Relaxed structures: P63/mmc Ti(10-11) on Pm-3m SrTiO3(100)

3 cells of Ti(10-11) on 3 of SrTiO3(100), with [2-1-1-3] along [011]; the film is strained by +1.9% and −3.6% in the plane and +0.9% along its normal. The learned potential PET-MAD placed the film on the substrate, for up to three pairs of terminations. DFT then relaxed up to 6 Å on each side of the interface, with the rest of the substrate held and the rest of the film rigid, and the same atoms of each slab alone.

The interface (O45Sr15Ti51), relaxed in r2SCAN+rVV10:
111
Lattice="3.902 3.902 0 -7.804 3.902 0 0 0 44.8" pbc="T T F"
O -1.954 1.948 6.911
O 1.948 1.948 6.911
O -1.954 5.85 6.911
Sr -7.8 3.904 7.12
Sr -3.898 3.904 7.12
Sr 0.004 3.904 7.12
Ti -1.95 1.952 8.812
Ti 1.952 1.952 8.812
Ti -1.95 5.854 8.812
O -0.001 1.949 8.857
O -5.854 3.9 8.856
O -1.952 3.9 8.856
O 1.95 3.9 8.856
O -3.903 5.851 8.857
O -0.001 5.851 8.857
O -1.952 1.949 10.823
O 1.95 1.949 10.823
O -1.952 5.851 10.823
Sr 0.002 0.001 10.865
Sr -3.9 3.903 10.865
Sr 0.002 3.903 10.865
O -3.902 1.951 12.758
Ti -1.951 1.951 12.758
O 0 1.951 12.758
Ti 1.951 1.951 12.758
O -5.853 3.902 12.758
O -1.951 3.902 12.758
O 1.951 3.902 12.758
O -3.902 5.853 12.758
Ti -1.951 5.853 12.758
Sr 0 0 14.709
O -1.951 1.951 14.709
O 1.951 1.951 14.709
Sr -3.902 3.902 14.709
Sr 0 3.902 14.709
O -1.951 5.853 14.709
O -3.902 1.951 16.66
Ti -1.951 1.951 16.66
O 0 1.951 16.66
Ti 1.951 1.951 16.66
O -5.853 3.902 16.66
O -1.951 3.902 16.66
O 1.951 3.902 16.66
O -3.902 5.853 16.66
Ti -1.951 5.853 16.66
Sr 0 0 18.611
O -1.951 1.951 18.611
O 1.951 1.951 18.611
Sr -3.902 3.902 18.611
Sr 0 3.902 18.611
O -1.951 5.853 18.611
Ti -1.962 1.949 20.546
O -5.846 3.905 20.537
Ti -1.944 5.871 20.525
O -0.009 1.939 20.573
O -3.891 1.96 20.551
O -1.944 3.91 20.609
O 1.934 3.883 20.631
Ti -5.865 5.836 20.563
O -3.905 5.859 20.595
Sr -3.848 3.943 22.4
Sr 3.838 3.916 22.432
O -1.953 1.94 22.547
Sr -0.008 3.864 22.468
O -1.896 5.938 22.49
O -5.903 5.723 22.603
Ti -1.918 5.912 24.384
O -3.877 6.06 24.442
Ti -2.035 1.952 24.471
O -3.912 2.357 24.515
O -0.096 1.575 24.608
Ti 1.925 1.94 24.596
O -1.782 4 24.552
O 1.55 3.85 24.689
O -5.786 3.815 25.49
Ti -3.457 6.569 26.394
Ti -4.227 2.678 26.541
Ti -1.683 4.124 26.544
Ti -0.348 1.681 26.582
Ti 1.36 3.788 26.677
Ti -5.622 5.011 27.195
Ti -2.234 2.077 28.675
Ti 3.23 3.591 28.697
Ti -3.424 4.68 28.706
Ti -5.739 3.059 29.064
Ti 0.696 2.149 29.156
Ti -0.644 4.489 29.152
Ti -5.101 5.354 30.909
Ti -3.776 2.782 30.991
Ti 1.424 4.12 31
Ti -1.01 2.618 31.329
Ti -7.513 3.918 31.329
Ti -2.31 5.219 31.329
Ti 1.006 2.162 33.221
Ti -5.498 3.463 33.221
Ti -0.295 4.763 33.221
Ti -1.405 0.708 33.565
Ti -2.706 3.31 33.565
Ti -4.007 5.911 33.565
Ti -0.683 2.865 35.441
Ti -7.186 4.166 35.441
Ti -1.984 5.466 35.441
Ti 2.105 2.674 35.859
Ti -4.399 3.974 35.859
Ti 0.804 5.275 35.859
Ti -1.017 1.003 37.543
Ti -2.318 3.604 37.543
Ti -3.618 6.206 37.543
Ti 0.458 3.457 37.912
Ti -6.045 4.758 37.912
Ti -0.843 6.058 37.912

The strained slab of P63/mmc Ti(10-11) alone (Ti36), relaxed in r2SCAN+rVV10:
36
Lattice="3.902 3.902 0 -7.804 3.902 0 0 0 25.6" pbc="T T F"
Ti -0.476 1.45 7.115
Ti -1.778 4.05 7.113
Ti -3.079 6.651 7.113
Ti -4.202 2.485 7.503
Ti 1.002 3.787 7.502
Ti -5.502 5.087 7.503
Ti -2.117 2.201 9.24
Ti 3.086 3.503 9.239
Ti -3.418 4.803 9.239
Ti 0.685 1.953 9.616
Ti -5.819 3.252 9.615
Ti -0.617 4.552 9.615
Ti -3.826 2.808 11.508
Ti 1.376 4.109 11.508
Ti -5.127 5.41 11.508
Ti -1.04 2.644 11.852
Ti -7.543 3.944 11.852
Ti -2.341 5.245 11.852
Ti 0.975 2.188 13.744
Ti -5.528 3.489 13.744
Ti -0.326 4.79 13.744
Ti -1.436 0.734 14.088
Ti -2.737 3.336 14.088
Ti -4.037 5.937 14.088
Ti -0.713 2.891 15.964
Ti -7.217 4.192 15.964
Ti -2.014 5.492 15.964
Ti 2.074 2.7 16.382
Ti -4.429 4 16.382
Ti 0.774 5.301 16.382
Ti -1.048 1.029 18.066
Ti -2.348 3.63 18.066
Ti -3.649 6.232 18.066
Ti 0.427 3.483 18.435
Ti -6.076 4.784 18.435
Ti -0.873 6.084 18.435

The interface (O45Sr15Ti51), relaxed in r2SCAN+rVV10:
111
Lattice="3.902 3.902 0 -7.804 3.902 0 0 0 44.8" pbc="T T F"
O -3.856 1.979 6.732
O 0.046 1.979 6.732
O -5.815 3.936 6.726
O -1.913 3.936 6.726
O 1.989 3.936 6.726
O -3.856 5.881 6.732
Ti -2.012 1.905 6.82
Ti 1.89 1.905 6.82
Ti -2.012 5.807 6.82
Sr -3.937 3.886 8.56
Sr -0.035 3.886 8.56
Sr 3.867 3.886 8.56
O -1.932 1.957 8.661
O -5.834 5.859 8.661
O -1.932 5.859 8.661
Ti -1.994 1.948 10.629
Ti 1.908 1.948 10.629
O -3.88 1.952 10.611
O 0.022 1.952 10.611
O -5.825 3.902 10.612
O -1.923 3.902 10.612
O 1.979 3.902 10.612
Ti -1.994 5.85 10.629
O -3.88 5.854 10.611
Sr 0 0 12.55
O -1.951 1.951 12.55
O 1.951 1.951 12.55
Sr -3.902 3.902 12.55
Sr 0 3.902 12.55
O -1.951 5.853 12.55
O -3.902 1.951 14.501
Ti -1.951 1.951 14.501
O 0 1.951 14.501
Ti 1.951 1.951 14.501
O -5.853 3.902 14.501
O -1.951 3.902 14.501
O 1.951 3.902 14.501
O -3.902 5.853 14.501
Ti -1.951 5.853 14.501
Sr 0 0 16.452
O -1.951 1.951 16.452
O 1.951 1.951 16.452
Sr -3.902 3.902 16.452
Sr 0 3.902 16.452
O -1.951 5.853 16.452
O -3.902 1.951 18.403
Ti -1.951 1.951 18.403
O 0 1.951 18.403
Ti 1.951 1.951 18.403
O -5.853 3.902 18.403
O -1.951 3.902 18.403
O 1.951 3.902 18.403
O -3.902 5.853 18.403
Ti -1.951 5.853 18.403
Sr -3.897 3.906 20.291
Sr 0.002 3.902 20.297
Sr -3.907 7.796 20.291
O -1.956 1.944 20.399
O 1.957 1.973 20.389
O -1.947 5.833 20.389
O -0.009 1.921 22.333
Ti -1.943 1.954 22.281
O -5.854 3.896 22.279
Ti -5.878 5.82 22.273
Ti -1.927 5.872 22.273
O -3.884 1.977 22.367
O -1.91 3.911 22.369
O 1.92 3.89 22.399
O -3.902 5.846 22.38
Sr 3.829 3.839 24.032
Sr -3.837 3.945 24.033
Sr 0.012 3.903 24.067
O -5.975 5.663 24.427
O -1.871 5.988 24.429
O -1.885 2.002 24.494
Ti -6.145 5.349 26.275
Ti -1.694 6.248 26.28
Ti -1.847 2.073 26.388
Ti 0.203 3.982 27.24
Ti -3.527 4.412 27.317
Ti -4.487 7.173 27.318
Ti -0.165 1.591 28.84
Ti -2.627 6.606 28.995
Ti -1.509 3.886 29.088
Ti -3.723 2.34 29.172
Ti -5.144 5.151 29.219
Ti 1.476 3.889 29.486
Ti -3.134 4.64 31.138
Ti -4.35 7.25 31.185
Ti -1.813 2.095 31.253
Ti 1.015 1.882 31.552
Ti -5.488 3.183 31.552
Ti -0.285 4.484 31.552
Ti -3.473 2.727 33.444
Ti 1.73 4.028 33.444
Ti -4.773 5.329 33.444
Ti -0.681 2.574 33.788
Ti -7.184 3.875 33.788
Ti -1.982 5.175 33.788
Ti 1.342 2.13 35.664
Ti -5.161 3.43 35.664
Ti 0.041 4.731 35.664
Ti -1.073 0.637 36.082
Ti -2.374 3.239 36.082
Ti -3.674 5.84 36.082
Ti -0.293 2.869 37.766
Ti -6.796 4.17 37.766
Ti -1.593 5.47 37.766
Ti -2.72 1.421 38.134
Ti 2.483 2.722 38.134
Ti -4.02 4.022 38.134
